Relaxed structures from a DFT study of the aqueous cleavage of the Si-N bond of Si(CH2SiH3)(OH)2-NHSiH3 (a cluster model of SiCN) by water (helped by H3PO4); 3 further explicit waters

They can include metastable forms and fragments. Learned potentials proposed many of the starting structures.

The reactants' complex (1 C, 22 H, 1 N, 10 O, 1 P and 3 Si atoms, singlet), relaxed in B3LYP-D4 in a continuum of water:
38
pbc="F F F"
O 1.079 1.02 0.435
Si 1.23 -0.583 0.15
O 1.492 -0.864 -1.42
C 2.471 -1.419 1.21
Si 4.217 -0.718 1.197
N -0.432 -1.261 0.535
Si -0.756 -3.049 0.508
O 0.602 1.736 2.897
O -3.14 2.373 -1.793
P -2.287 1.611 -0.693
O -0.908 2.428 -0.734
O -2.013 0.181 -1.132
O -2.969 1.755 0.635
O -0.382 -0.083 -3.195
O -1.695 0.329 2.572
O -1.906 2.122 -4.139
H 0.978 1.329 1.394
H 0.855 -0.562 -2.126
H 2.528 -2.484 0.925
H 2.105 -1.384 2.253
H 4.776 -0.727 -0.178
H 5.095 -1.536 2.071
H 4.216 0.679 1.699
H -0.765 -0.859 1.443
H -2.22 -3.206 0.602
H -0.059 -3.631 1.67
H -0.221 -3.554 -0.769
H -0.257 1.245 2.954
H 1.187 1.313 3.544
H -2.72 2.324 -2.706
H -0.143 1.944 -0.324
H -1.096 -0.781 -0.151
H -0.617 -0.843 -3.75
H -1.076 -0.047 -2.476
H -2.308 0.044 3.266
H -2.234 0.852 1.919
H -1.261 1.405 -3.946
H -1.367 2.9 -4.349

The products' complex (1 C, 22 H, 1 N, 10 O, 1 P and 3 Si atoms, singlet), relaxed in B3LYP-D4 in a continuum of water:
38
pbc="F F F"
O 0.474 1.248 -1.655
Si 1.628 0.188 -1.13
O 2.221 0.752 0.322
C 2.958 -0.021 -2.39
Si 3.839 1.529 -2.975
N 0.355 0.743 2.495
Si 0.188 -0.948 3.183
O 0.934 -1.251 -0.803
O -2.118 0.494 -1.303
P -2.217 0.191 0.266
O -3.736 -0.187 0.448
O -1.298 -0.965 0.609
O -1.938 1.442 1.066
O -0.298 3.263 -0.123
O -4.404 -2.581 -0.353
O -2.078 -3.538 0.663
H 0.298 2.072 -1.112
H 2.744 1.569 0.332
H 3.713 -0.718 -1.983
H 2.517 -0.511 -3.276
H 4.354 2.309 -1.818
H 4.989 1.181 -3.848
H 2.915 2.401 -3.745
H 1.104 0.799 1.769
H -1.23 -1.157 3.511
H 0.751 -1.895 2.212
H 1.012 -0.908 4.411
H -4.016 -1.106 0.119
H 0.09 -1.22 -0.272
H -1.194 0.737 -1.577
H 0.585 1.437 3.216
H -0.528 1.069 2.02
H -0.93 2.678 0.368
H 0.354 3.542 0.538
H -5.168 -2.924 0.136
H -3.619 -3.082 -0.007
H -1.732 -2.608 0.651
H -1.521 -4.025 0.037

An intermediate (1 C, 22 H, 1 N, 10 O, 1 P and 3 Si atoms, singlet), relaxed in B3LYP-D4 in a continuum of water:
38
pbc="F F F"
O -0.311 -0.134 -1.481
Si 0.798 -0.573 -0.04
O 1.915 0.548 -0.603
C 0.861 -2.374 -0.519
Si -0.233 -3.5 0.507
N 2.123 -0.841 1.474
Si 3.879 -0.816 1.066
O -0.281 -0.095 1.114
O -2.861 3.796 -0.684
P -1.618 2.852 -0.324
O -0.948 2.336 -1.574
O -2.159 1.797 0.607
O -0.649 3.852 0.441
O -4.044 0.035 -0.187
O -2.551 -1.349 -1.951
O 1.806 2.964 0.783
H 1.918 -0.086 2.14
H 1.804 0.848 -1.518
H 1.889 -2.76 -0.426
H 0.572 -2.498 -1.575
H -1.668 -3.15 0.354
H 0.121 -3.394 1.948
H -0.056 -4.917 0.095
H 1.879 -1.696 1.989
H 4.068 -1.499 -0.228
H 4.321 0.589 1.035
H 4.59 -1.556 2.134
H -1.153 -0.677 -1.648
H -1.028 0.508 0.876
H -2.662 4.49 -1.336
H -0.578 0.854 -1.559
H 1.976 2.757 1.715
H -4.774 0.528 -0.591
H -3.389 0.725 0.098
H -3.166 -0.889 -1.316
H 0.289 3.502 0.578
H 1.903 2.106 0.31
H -2.582 -2.286 -1.704

An intermediate (1 C, 22 H, 1 N, 10 O, 1 P and 3 Si atoms, singlet), relaxed in B3LYP-D4 in a continuum of water:
38
pbc="F F F"
O -0.001 -0.356 -1.343
Si 0.988 -0.756 0.072
O 2.076 0.474 -0.318
C 1.286 -2.55 -0.373
Si -0.06 -3.698 0.245
N 2.275 -0.966 1.743
Si 4.033 -0.809 1.447
O -0.16 -0.427 1.227
O -2.813 3.404 -0.885
P -1.636 2.524 -0.348
O -0.839 2.007 -1.595
O -2.075 1.388 0.525
O -0.758 3.592 0.386
O -3.688 -0.364 -0.855
O -4.642 1.942 -1.984
O 1.579 2.783 1.137
H 1.96 -0.242 2.398
H 1.978 0.822 -1.218
H 2.244 -2.935 0.009
H 1.316 -2.645 -1.471
H -1.395 -3.255 -0.239
H -0.094 -3.73 1.731
H 0.162 -5.088 -0.235
H 2.045 -1.851 2.209
H 4.381 0.624 1.483
H 4.758 -1.53 2.521
H 4.356 -1.426 0.145
H -0.738 -0.957 -1.528
H -0.913 0.14 0.939
H -3.552 2.867 -1.347
H -0.501 1.025 -1.518
H 1.581 2.534 2.074
H -3.119 -0.895 -1.433
H -3.063 0.172 -0.311
H -4.365 1.036 -1.686
H 0.159 3.261 0.698
H 1.808 1.955 0.649
H -4.571 1.929 -2.951
